Relaxed crystal structures

SiTe (Cmc21), relaxed in rev-vdW-DF2:
{"group": "Cmc2_1", "cell": {"a": 3.878, "b": 14.299, "c": 4.074}, "sites": [["Si", "4a", 0, 0.0426, 0], ["Te", "4a", 0, 0.3457, 0.369]]}

SiTe (P-3m1), relaxed in rev-vdW-DF2:
{"group": "P-3m1", "cell": {"a": 3.871, "c": 8.6}, "sites": [["Si", "2d", "1/3", "2/3", 0.0882], ["Te", "2c", 0, 0, 0.2631]]}

GaSiTe (R-3m), relaxed in rev-vdW-DF2:
{"group": "R-3m", "cell": {"a": 4.007, "c": 34.883}, "sites": [["Ga", "6c", 0, 0, 0.2461], ["Si", "6c", 0, 0, 0.177], ["Te", "6c", 0, 0, 0.3827]]}

InSbTe3 (R3m), relaxed in rev-vdW-DF2:
{"group": "R3m", "cell": {"a": 4.414, "c": 31.238}, "sites": [["Te", "3a", 0, 0, 0], ["In", "3a", 0, 0, 0.7092], ["Te", "3a", 0, 0, 0.7983], ["Sb", "3a", 0, 0, 0.5234], ["Te", "3a", 0, 0, 0.2438]]}
